Relaxed structures from a DFT study of an O vacancy near the interface of amorphous HfO2 on amorphous InGaZn4O7

They can include metastable forms and reference structures, such as a clean host or a free molecule. Learned potentials proposed many of the starting structures, and made any amorphous part.

A periodic cell (Ga11Hf40In11O156Zn44, charge +1, net moment 1 μB), relaxed in r2SCAN:
262
Lattice="11 0 0 0 11 0 0 0 26.5684" pbc="T T T"
O 4.358 8.613 0.175
O 10.926 7.12 0.521
O 2.917 6.489 0.671
In 1.468 2.504 0.843
O 9.659 9.515 0.8
O 6.722 8.976 0.967
Zn 7.318 7.143 1.138
Zn 0.105 10.798 1.059
O 6.126 5.612 1.364
Zn 2.764 8.385 1.392
Zn 5.88 1.821 1.465
O 1.272 4.468 1.465
O 1.813 9.996 1.508
O 5.136 0.002 1.566
In 7.95 10.523 1.592
O 10.841 1.6 2.023
Zn 4.375 6.105 2
Zn 10.132 7.976 2.079
Zn 3.286 0.068 2.182
O 7.785 1.446 2.336
O 2.623 1.891 2.499
Zn 5.465 9.147 2.535
Ga 9.278 2.392 2.748
O 5.453 3.267 2.674
O 8.85 4.159 2.668
Zn 6.899 4.481 2.751
O 8.433 7.322 2.881
O 4.077 7.878 2.94
Zn 1.511 5.191 3.187
O 0.156 6.537 3.533
O 6.995 9.934 3.607
Zn 0.975 1.917 3.71
O 3.46 5.451 3.665
O 10.339 9.391 3.67
In 3.738 3.232 3.766
O 3.932 10.569 4.047
In 9.159 5.716 4.062
Zn 5.751 0.237 4.376
Zn 8.389 8.872 4.41
O 9.965 1.989 4.497
O 1.718 3.579 4.468
Ga 3.528 7.092 4.641
Ga 0.198 8.025 4.634
Zn 10.195 0.055 4.672
O 7.151 5.048 4.725
O 1.994 8.355 4.87
O 5.047 2.063 5.036
O 1.256 0.367 5.111
Ga 2.679 10.065 5.217
Zn 6.405 3.383 5.392
O 9.617 7.72 5.646
O 4.992 7.415 5.742
Zn 1.018 4.713 5.933
O 10.006 4.992 5.872
O 8.837 10.52 5.955
Zn 9.547 3.093 6.107
Zn 6.223 6.016 6.192
O 2.327 6.128 6.364
O 5.989 10.868 6.399
Ga 1.173 1.397 6.665
O 7.736 2.49 6.73
Zn 4.652 1.323 6.766
Zn 5.371 9.026 6.777
Ga 7.624 0.589 6.903
O 0.433 3.033 6.946
O 5.239 4.393 6.87
O 3.351 9.537 6.912
O 2.839 1.164 7.433
In 9.409 6.526 7.39
Zn 3.615 5.183 7.531
Zn 2.312 7.698 7.599
Zn 9.748 9.942 7.585
O 0.132 0.316 7.74
O 7.495 5.647 7.823
In 6.56 3.634 8.409
O 6.372 8.374 8.359
O 5.273 1.962 8.499
Ga 2.66 10.477 8.483
O 8.149 0.164 8.62
O 10.64 5.53 8.739
O 9.465 8.368 8.653
O 1.484 9.038 8.73
Zn 0.61 3.857 8.758
O 2.576 4.128 8.935
O 3.629 6.863 8.886
Zn 3.316 2.35 9.216
Ga 0.257 0.931 9.484
Zn 4.673 8.394 9.52
In 6.706 6.454 9.625
O 4.151 10.242 9.649
O 10.615 2.575 9.84
In 7.677 9.352 9.807
Zn 5.529 0.707 9.915
O 2.053 0.78 9.87
O 5.364 4.85 10.02
In 0.002 8.885 10.25
Zn 8.343 1.347 10.323
O 7.4 3.098 10.363
O 10.204 10.811 10.417
In 3.314 5.492 10.493
Ga 10.294 5.886 10.493
O 8.431 6.083 10.841
O 6.063 7.989 10.896
O 6.927 0.012 11.002
O 4.182 2.029 11.006
O 0.599 7.059 11.015
Zn 5.631 3.361 11.389
O 8.941 8.825 11.445
Zn 8.424 4.237 11.63
In 3.257 10.912 11.589
O 10.43 4.526 11.74
Zn 10.76 2.595 11.813
O 1.552 9.715 11.908
O 2.317 4.528 12.084
O 3.724 6.863 12.123
Zn 2.058 7.894 12.194
Zn 9.448 10.576 12.231
O 9.074 1.548 12.264
Zn 2.791 2.612 12.409
Zn 8.297 7.375 12.541
Ga 5.162 7.937 12.641
O 4.742 9.744 12.583
Zn 6.416 10.766 12.907
O 1.038 1.779 12.962
Zn 0.573 5.393 13.1
O 5.148 3.991 13.167
O 3.697 0.937 13.441
O 6.564 6.995 13.426
O 8.175 4.063 13.544
Zn 3.487 5.092 13.635
O 6.532 1.589 13.749
Zn 1.014 10.835 13.719
Ga 8.272 2.23 13.845
O 1.38 7.063 13.787
O 9.544 6.626 13.864
O 10.206 9.924 13.874
Zn 6.491 5.06 13.984
O 7.187 9.566 14.249
Zn 10.736 8.077 14.346
O 2.96 3.184 14.407
O 10.927 4.222 14.634
Zn 4.091 10.249 14.613
Hf 4.814 2.223 14.686
O 4.529 8.183 14.69
O 2.194 9.694 14.857
Hf 1.146 2.662 14.992
O 9.312 1.488 15.168
Hf 9.277 5.226 15.341
O 3.114 5.737 15.445
Hf 2.579 7.692 15.425
Hf 8.745 10.3 15.374
Hf 6.519 7.816 15.541
O 0.981 0.823 15.595
O 7.266 5.864 15.616
O 4.759 0.661 16.003
O 5.104 3.741 16.039
O 8.465 8.32 16.117
O 8.193 3.725 16.217
O 0.651 7.914 16.159
O 7.527 0.439 16.54
O 10.254 9.968 16.623
O 1.825 3.289 16.811
Hf 1.315 10.251 16.873
O 5.383 6.56 17.013
O 5.868 9.09 17.003
Hf 3.377 4.615 17.136
O 9.815 6 17.108
Hf 8.721 2.043 17.223
O 2.914 8.761 17.175
Hf 6.601 4.691 17.381
Hf 10.105 8.001 17.481
Hf 5.838 0.054 17.67
O 1.935 0.679 18.082
O 10.236 3.493 18.069
Hf 4.471 7.906 18.197
O 10.146 1.006 18.294
O 7.238 2.842 18.332
O 2.966 6.219 18.315
Hf 0.895 2.287 18.521
O 4.881 4.255 18.502
O 0.351 9.355 18.643
O 7.683 5.788 18.731
O 8.751 8.646 18.927
O 7.479 0.275 19.01
O 4.725 9.864 18.972
O 5.076 1.48 19.209
O 2.304 3.793 19.214
Hf 9.56 5.094 19.186
O 0.243 6.798 19.294
Hf 9.339 10.593 19.57
O 5.626 7.402 19.844
Hf 4.172 3.222 20.097
Hf 1.819 5.661 20.087
Hf 7.19 1.977 20.326
Hf 7.649 7.685 20.316
O 8.633 3.62 20.388
Hf 1.064 8.777 20.39
O 0.616 1.983 20.521
O 2.732 7.557 20.616
O 2.377 10.314 20.564
Hf 4.339 10.962 20.557
O 10.932 4.654 20.746
O 8.963 1.106 20.859
O 8.952 6.384 20.952
O 5.88 3.407 21.119
O 10.859 10.341 21.051
O 3.319 1.663 21.19
O 3.55 4.987 21.201
O 8.324 9.505 21.29
O 6.141 0.507 21.442
Hf 9.999 2.73 21.571
Hf 4.665 7.362 21.679
Hf 1.573 0.715 21.854
O 4.681 9.431 21.893
O 10.934 7.985 22.062
O 6.679 7.979 22.182
O 1.383 5.937 22.318
Hf 10.2 5.883 22.479
O 7.824 2.521 22.691
O 5.717 5.873 22.667
Hf 6.547 10.031 22.739
Hf 9.848 9.874 22.834
O 1.697 3.241 22.949
O 10.819 1.136 22.957
Hf 6.512 4.054 22.99
O 1.644 9.722 23.002
Hf 2.921 4.664 23.148
O 10.269 3.929 23.208
O 3.545 7.289 23.373
O 8.247 5.476 23.473
Hf 1.514 7.714 23.466
O 4.592 3.471 23.644
O 8.244 10.873 23.574
O 2.358 0.996 23.797
O 8.799 8.259 23.78
Hf 7.075 7.067 24.11
O 5.686 0.591 24.257
Hf 0.503 2.468 24.492
O 10.933 6.712 24.467
O 6 8.88 24.536
Hf 7.729 1.501 24.664
O 10.767 9.666 24.708
Hf 4.039 1.89 24.882
Zn 9.098 4.136 24.904
O 2.442 5.679 24.868
O 7.134 3.564 24.999
Hf 1.814 10.436 25.002
O 9.513 2.09 25.121
O 5.57 6.109 25.284
O 2.123 8.417 25.296
Hf 3.889 7.169 25.478
O 2.361 2.926 25.578
Hf 9.817 8.104 25.612
O 10.944 4.109 25.74
O 3.628 0.033 25.803
O 8.149 7.023 25.94
O 0.786 0.883 26.051
Hf 5.516 10.187 26.09
O 7.236 0.395 26.338
Zn 5.869 4.415 26.299
O 5.048 2.631 26.438
Hf 1.063 5.634 26.393

A periodic cell (Ga11Hf40In11O156Zn44), relaxed in r2SCAN:
262
Lattice="11 0 0 0 11 0 0 0 26.5684" pbc="T T T"
O 4.37 8.574 0.134
O 10.961 7.09 0.587
O 2.938 6.428 0.657
In 1.411 2.504 0.852
O 6.738 8.915 0.921
O 9.694 9.435 0.962
Zn 0.087 10.774 1.047
Zn 7.317 7.065 1.096
O 6.13 5.536 1.322
Zn 2.792 8.326 1.392
O 1.827 9.945 1.368
Zn 5.837 1.755 1.457
O 1.27 4.46 1.494
O 5.118 10.939 1.516
In 7.942 10.457 1.602
O 10.797 1.535 2.029
Zn 4.376 5.976 1.996
Zn 3.267 0.026 2.133
O 7.701 1.371 2.346
Zn 10.286 7.913 2.283
O 2.558 1.818 2.479
O 5.298 3.258 2.529
Zn 5.449 9.111 2.471
O 8.821 4.002 2.626
Zn 6.854 4.326 2.686
O 8.453 7.17 2.748
Ga 9.225 2.241 2.809
O 4.128 7.795 2.866
Zn 1.44 5.162 3.241
O 6.952 9.882 3.569
Zn 0.91 1.784 3.725
In 3.674 3.173 3.739
O 3.407 5.404 3.655
O 0.083 6.476 3.675
In 9.086 5.577 3.99
O 3.896 10.551 4.01
O 10.194 9.059 4.083
Zn 8.162 8.54 4.209
Zn 5.717 0.162 4.418
O 9.89 1.762 4.541
O 1.666 3.477 4.459
O 7.09 4.949 4.582
Ga 3.536 7.077 4.582
O 2.03 8.283 4.683
O 5.047 2.083 4.991
Zn 10.119 10.8 4.954
O 1.212 0.302 5.111
Ga 0.23 7.758 5.135
Ga 2.615 9.986 5.14
Zn 6.353 3.422 5.453
O 4.927 7.43 5.736
O 9.98 4.844 5.768
O 8.089 7.369 5.788
Zn 1.007 4.633 5.93
Zn 6.439 6.193 6.046
Zn 9.532 2.97 6.086
O 2.292 6.05 6.346
O 8.745 10.5 6.26
O 5.925 10.891 6.42
Ga 1.226 1.362 6.665
Zn 4.672 1.404 6.755
O 7.717 2.511 6.756
O 5.373 4.552 6.841
Zn 5.152 9.03 6.855
O 3.189 9.544 6.886
Ga 7.557 0.65 7.016
O 0.395 2.956 6.964
Zn 8.143 8.878 7.089
In 9.595 6.454 7.203
O 2.906 1.266 7.413
Zn 3.709 5.249 7.446
Zn 2.241 7.648 7.572
O 0.538 0.128 7.838
O 7.676 5.552 7.94
O 6.51 8.518 8.204
In 6.613 3.75 8.439
O 5.252 2.139 8.489
Ga 2.511 10.531 8.454
O 9.175 8.166 8.637
O 10.719 5.556 8.745
O 3.705 6.865 8.736
O 7.617 0.365 8.824
Zn 0.657 3.878 8.755
O 2.609 4.198 8.925
O 1.672 8.898 8.97
Zn 3.322 2.402 9.204
Ga 0.279 0.95 9.472
In 6.799 6.61 9.503
O 4.156 10.308 9.566
Zn 5.643 0.673 9.654
O 10.643 2.599 9.818
Zn 4.311 8.389 9.799
In 10.753 8.909 9.782
O 2.081 0.867 9.901
In 7.505 9.5 9.964
O 5.437 4.995 10.053
O 10.116 10.835 10.296
O 7.399 3.185 10.433
In 3.385 5.559 10.429
Zn 8.245 1.412 10.483
Ga 10.249 5.983 10.453
O 6.057 8.093 10.789
O 8.409 6.146 10.874
O 4.111 2.205 11.041
O 0.33 7.334 11.02
O 6.785 0.166 11.159
Zn 5.617 3.435 11.37
In 3.363 0.076 11.544
O 8.83 8.946 11.467
Zn 8.45 4.33 11.638
O 3.626 7.401 11.561
O 10.496 4.625 11.707
Zn 10.774 2.681 11.772
Zn 1.855 8.151 12.01
O 1.626 10.039 12.063
O 2.463 4.753 12.163
Zn 9.637 10.583 12.179
O 9.145 1.576 12.29
Zn 2.783 2.742 12.416
Zn 8.291 7.435 12.508
Ga 5.105 8.017 12.584
O 4.755 9.829 12.626
O 1.044 1.97 12.991
Zn 6.419 10.839 13.012
Zn 0.65 5.478 13.058
O 5.176 4.031 13.206
O 6.512 7.04 13.338
O 3.767 1.033 13.462
O 8.239 4.115 13.555
O 1.444 7.185 13.667
Zn 1.082 10.935 13.744
Zn 3.527 5.014 13.827
O 6.603 1.651 13.859
Ga 8.338 2.28 13.854
Zn 6.539 5.121 13.933
O 9.511 6.708 13.869
O 10.226 9.984 13.891
Zn 10.755 8.127 14.272
O 7.167 9.583 14.306
O 2.959 3.207 14.465
O 10.974 4.35 14.637
O 4.503 8.13 14.607
Zn 4.081 10.312 14.574
Hf 4.848 2.251 14.718
O 2.236 9.77 14.945
Hf 1.12 2.728 15.017
O 9.366 1.562 15.199
Hf 9.29 5.291 15.327
Hf 2.56 7.734 15.37
Hf 8.765 10.322 15.38
O 3.053 5.773 15.528
Hf 6.514 7.859 15.496
O 0.994 0.872 15.603
O 7.262 5.915 15.581
O 4.782 0.689 16.026
O 5.08 3.793 16.075
O 0.625 7.909 16.092
O 8.466 8.357 16.13
O 8.205 3.789 16.235
O 7.563 0.461 16.555
O 10.275 9.994 16.626
O 1.813 3.32 16.851
Hf 1.332 10.277 16.88
O 5.384 6.555 17.016
O 5.838 9.098 16.963
O 9.809 6.024 17.127
Hf 8.748 2.087 17.218
Hf 3.369 4.631 17.206
O 2.89 8.716 17.182
Hf 6.596 4.717 17.371
Hf 10.113 8.022 17.459
Hf 5.854 0.055 17.672
O 1.951 0.692 18.101
O 10.246 3.506 18.076
Hf 4.468 7.9 18.182
O 10.144 1.015 18.308
O 7.235 2.832 18.319
O 2.993 6.22 18.41
Hf 0.894 2.288 18.543
O 4.897 4.252 18.54
O 0.374 9.34 18.633
O 7.678 5.801 18.748
O 8.769 8.633 18.93
O 7.468 0.234 19.029
O 4.72 9.859 18.959
O 5.081 1.467 19.217
O 2.314 3.782 19.245
Hf 9.56 5.102 19.199
O 0.266 6.79 19.331
Hf 9.339 10.584 19.583
O 5.616 7.403 19.841
Hf 4.183 3.199 20.116
Hf 1.818 5.64 20.143
Hf 7.191 1.96 20.31
Hf 7.652 7.662 20.302
O 8.633 3.609 20.382
Hf 1.049 8.742 20.395
O 0.609 1.966 20.537
O 2.379 10.275 20.605
Hf 4.342 10.934 20.565
O 2.7 7.533 20.717
O 10.922 4.637 20.764
O 8.96 1.097 20.851
O 8.959 6.37 20.957
O 5.891 3.376 21.131
O 10.853 10.303 21.062
O 3.323 1.631 21.202
O 3.564 4.959 21.233
O 8.335 9.485 21.299
O 6.146 0.489 21.438
Hf 9.983 2.715 21.589
Hf 4.682 7.328 21.685
Hf 1.563 0.693 21.87
O 4.703 9.402 21.891
O 10.942 7.928 22.075
O 6.702 7.945 22.171
O 1.385 5.87 22.352
Hf 10.19 5.865 22.502
O 7.857 2.503 22.69
O 5.747 5.842 22.655
Hf 6.588 10.003 22.713
O 1.711 3.167 22.942
Hf 9.895 9.822 22.885
O 10.809 1.109 22.962
Hf 6.532 4.024 22.997
O 1.54 9.688 23.053
O 10.291 3.903 23.231
Hf 2.923 4.598 23.165
O 3.575 7.27 23.389
O 8.268 5.441 23.463
Hf 1.544 7.66 23.464
O 4.61 3.431 23.642
O 8.276 10.842 23.57
O 2.332 0.933 23.819
O 8.847 8.21 23.796
Hf 7.104 7.04 24.102
O 5.713 0.55 24.239
Hf 0.514 2.421 24.501
O 10.96 6.686 24.509
O 6.053 8.849 24.511
Hf 7.741 1.458 24.669
O 10.724 9.67 24.82
Hf 4.038 1.835 24.865
Zn 9.121 4.094 24.927
O 2.453 5.633 24.862
O 7.165 3.533 24.995
O 9.524 2.054 25.131
Hf 1.804 10.382 25.064
O 5.596 6.068 25.262
O 2.118 8.356 25.298
Hf 3.908 7.111 25.478
O 2.379 2.883 25.586
Hf 9.844 8.055 25.686
O 10.972 4.062 25.767
O 3.649 10.981 25.771
O 8.181 6.956 25.922
O 0.786 0.871 26.072
Hf 5.543 10.142 26.058
O 7.277 0.325 26.323
Zn 5.881 4.355 26.284
O 5.095 2.551 26.381
Hf 1.081 5.615 26.408

A periodic cell (Ga11Hf40In11O156Zn44, charge +2), relaxed in HSE06:
262
Lattice="11 0 0 0 11 0 0 0 26.5684" pbc="T T T"
O 4.329 8.597 0.154
O 10.934 6.993 0.371
O 2.952 6.441 0.675
O 9.696 9.375 0.846
In 1.424 2.38 0.879
O 6.727 8.968 0.938
Zn 7.243 7.097 1.042
Zn 0.117 10.65 1.192
O 6.134 5.526 1.328
Zn 5.867 1.742 1.413
Zn 2.9 8.313 1.432
O 1.311 4.372 1.469
O 5.043 10.939 1.546
In 8.009 10.473 1.573
Zn 9.999 7.597 1.917
Zn 4.422 6.05 2.016
O 10.826 1.526 2.094
O 1.644 9.598 2.178
O 7.816 1.404 2.319
Zn 3.31 0.026 2.401
O 2.584 1.806 2.547
O 5.412 3.197 2.606
Zn 5.552 9.149 2.555
Zn 6.905 4.379 2.72
Ga 9.275 2.375 2.792
O 8.882 4.15 2.756
O 8.365 7.222 2.783
O 4.203 7.847 2.95
Zn 1.52 5.281 3.122
O 0.321 6.822 3.31
Ga 0.835 8.582 3.617
O 7.055 9.967 3.586
In 3.728 3.239 3.722
O 3.481 5.473 3.675
Zn 0.952 1.962 3.769
O 10.239 9.441 3.864
In 8.995 5.791 4.163
O 4.037 10.595 4.168
Zn 5.85 0.278 4.415
O 1.729 3.65 4.412
Zn 8.348 8.827 4.489
O 9.98 2.02 4.555
O 7.069 4.96 4.661
Ga 3.624 7.109 4.673
Zn 10.176 0.099 4.799
O 2.167 8.445 4.868
O 5.014 2.119 5.055
O 1.328 0.405 5.172
Ga 2.783 10.134 5.351
Zn 6.334 3.432 5.499
O 8.34 7.299 5.698
O 10.098 5.125 5.832
O 5.051 7.46 5.783
Zn 1.096 4.804 5.899
Zn 9.594 3.201 6.11
Zn 6.482 6.191 6.122
O 8.829 10.561 6.059
O 2.416 6.189 6.359
O 6.034 10.935 6.43
Ga 1.204 1.464 6.701
Zn 4.672 1.362 6.789
O 7.782 2.557 6.777
Zn 5.46 9.06 6.805
O 0.493 3.121 6.922
O 5.335 4.52 6.915
Ga 7.647 0.672 6.97
O 3.433 9.581 7.006
In 9.337 6.585 7.389
O 2.862 1.196 7.468
Zn 3.714 5.29 7.547
Zn 2.353 7.754 7.594
Zn 9.756 10.064 7.688
O 0.139 0.426 7.771
O 7.542 5.615 7.99
In 6.575 3.707 8.447
O 6.393 8.415 8.428
O 5.31 2.023 8.507
Ga 2.684 10.524 8.538
O 9.513 8.401 8.606
O 8.149 0.218 8.683
Zn 0.639 3.946 8.741
O 10.611 5.595 8.713
O 1.488 9.101 8.707
O 2.611 4.195 8.928
O 3.634 6.92 8.922
Zn 3.336 2.415 9.227
Ga 0.293 0.995 9.522
Zn 4.682 8.433 9.575
In 6.707 6.494 9.688
O 4.158 10.279 9.704
O 10.696 2.65 9.847
In 7.659 9.402 9.841
O 2.081 0.824 9.898
Zn 5.505 0.768 9.944
O 5.365 4.906 10.059
In 0.022 8.918 10.216
Zn 8.298 1.394 10.369
O 7.393 3.152 10.388
O 10.246 10.831 10.4
In 3.326 5.53 10.503
Ga 10.281 5.937 10.472
O 8.437 6.136 10.869
O 6.076 8.024 10.939
O 6.904 0.046 11.018
O 4.194 2.072 11.005
O 0.582 7.11 10.988
Zn 5.622 3.406 11.408
O 8.941 8.861 11.414
Zn 8.438 4.292 11.639
In 3.254 10.932 11.617
O 10.434 4.583 11.721
Zn 10.767 2.657 11.817
O 1.556 9.75 11.908
O 2.337 4.56 12.077
O 3.714 6.926 12.085
O 9.086 1.581 12.248
Zn 2.039 7.921 12.186
Zn 9.485 10.602 12.205
Zn 2.79 2.644 12.413
Zn 8.296 7.425 12.556
O 4.725 9.766 12.615
Ga 5.145 7.96 12.674
Zn 6.395 10.788 12.92
O 1.034 1.816 12.96
Zn 0.524 5.438 13.119
O 5.14 4.014 13.187
O 3.692 0.971 13.425
O 6.556 7.01 13.434
O 8.173 4.079 13.541
O 6.528 1.613 13.739
Zn 3.468 5.091 13.651
Zn 1.004 10.857 13.728
Ga 8.264 2.248 13.826
O 1.374 7.088 13.777
O 9.545 6.639 13.87
O 10.193 9.942 13.855
Zn 6.497 5.077 13.986
O 7.188 9.569 14.231
O 2.954 3.193 14.421
Zn 10.73 8.101 14.35
O 10.908 4.233 14.632
Zn 4.075 10.262 14.627
Hf 4.809 2.239 14.679
O 4.516 8.176 14.684
O 2.184 9.708 14.866
Hf 1.134 2.677 14.986
O 9.281 1.494 15.15
Hf 9.266 5.242 15.357
O 3.089 5.748 15.45
Hf 2.563 7.7 15.423
Hf 8.73 10.311 15.357
Hf 6.51 7.817 15.537
O 0.961 0.84 15.583
O 7.264 5.872 15.623
O 4.758 0.67 15.984
O 5.091 3.752 16.035
O 8.459 8.328 16.099
O 8.179 3.739 16.213
O 0.639 7.915 16.151
O 7.519 0.437 16.533
O 10.246 9.969 16.586
O 1.797 3.306 16.807
Hf 1.297 10.264 16.864
O 5.377 6.56 17.002
O 5.849 9.092 16.981
Hf 3.362 4.612 17.129
O 9.806 6.008 17.13
Hf 8.709 2.049 17.199
O 2.895 8.76 17.173
Hf 6.578 4.684 17.371
Hf 10.086 8.017 17.458
Hf 5.83 0.048 17.654
O 10.211 3.485 18.047
O 1.914 0.697 18.058
Hf 4.461 7.905 18.178
O 10.12 1.008 18.276
O 7.215 2.82 18.306
O 2.967 6.213 18.305
Hf 0.875 2.295 18.504
O 4.863 4.233 18.492
O 0.302 9.384 18.616
O 7.653 5.776 18.73
O 8.732 8.633 18.905
O 7.456 0.246 18.995
O 4.726 9.853 18.955
O 5.066 1.462 19.206
O 2.297 3.781 19.205
Hf 9.514 5.064 19.182
O 0.295 6.853 19.319
Hf 9.328 10.579 19.536
O 5.617 7.398 19.826
Hf 4.159 3.203 20.084
Hf 1.825 5.66 20.068
Hf 7.16 1.94 20.29
Hf 7.637 7.668 20.29
Hf 1.044 8.742 20.338
O 8.6 3.591 20.366
O 0.593 1.977 20.503
O 2.362 10.295 20.503
Hf 4.318 10.938 20.538
O 2.734 7.557 20.607
O 10.909 4.646 20.708
O 8.933 1.075 20.835
O 8.947 6.369 20.919
O 10.843 10.319 21.02
O 5.866 3.361 21.117
O 3.579 5.002 21.148
O 3.294 1.634 21.175
O 8.308 9.478 21.263
O 6.117 0.48 21.432
Hf 9.961 2.689 21.548
Hf 4.66 7.345 21.646
Hf 1.541 0.672 21.794
O 4.653 9.409 21.888
O 10.925 7.973 22.012
O 6.656 7.959 22.162
O 1.391 5.926 22.267
Hf 10.214 5.854 22.429
O 7.844 2.488 22.697
O 5.701 5.836 22.658
Hf 6.506 10.017 22.738
Hf 9.803 9.825 22.774
O 10.814 1.148 22.908
O 1.664 9.698 22.93
O 1.763 3.323 22.998
Hf 6.527 4.014 22.971
Hf 3.014 4.728 23.114
O 10.289 3.894 23.176
O 3.523 7.185 23.341
O 8.235 5.429 23.434
Hf 1.503 7.701 23.396
O 8.223 10.822 23.572
O 4.602 3.448 23.651
O 8.787 8.209 23.722
O 2.26 1.012 23.779
Hf 7.061 7.028 24.065
O 5.688 0.556 24.253
Hf 0.53 2.497 24.415
O 10.935 6.683 24.352
O 5.973 8.839 24.526
O 10.765 9.614 24.634
Hf 7.757 1.465 24.661
Hf 4.004 1.858 24.856
Zn 9.1 4.095 24.87
O 2.49 5.605 24.891
Hf 1.799 10.393 24.921
O 7.152 3.517 24.989
O 9.557 2.021 25.101
O 2.126 8.391 25.239
O 5.564 6.09 25.27
Hf 3.878 7.135 25.457
Hf 9.834 8.036 25.521
O 2.297 2.815 25.634
O 10.93 4.073 25.709
O 3.613 10.967 25.717
O 8.152 6.999 25.886
Hf 5.51 10.161 26.073
O 0.881 0.625 26.259
Zn 5.854 4.361 26.259
O 7.217 0.386 26.361
O 5.023 2.575 26.392
Hf 1.118 5.505 26.389
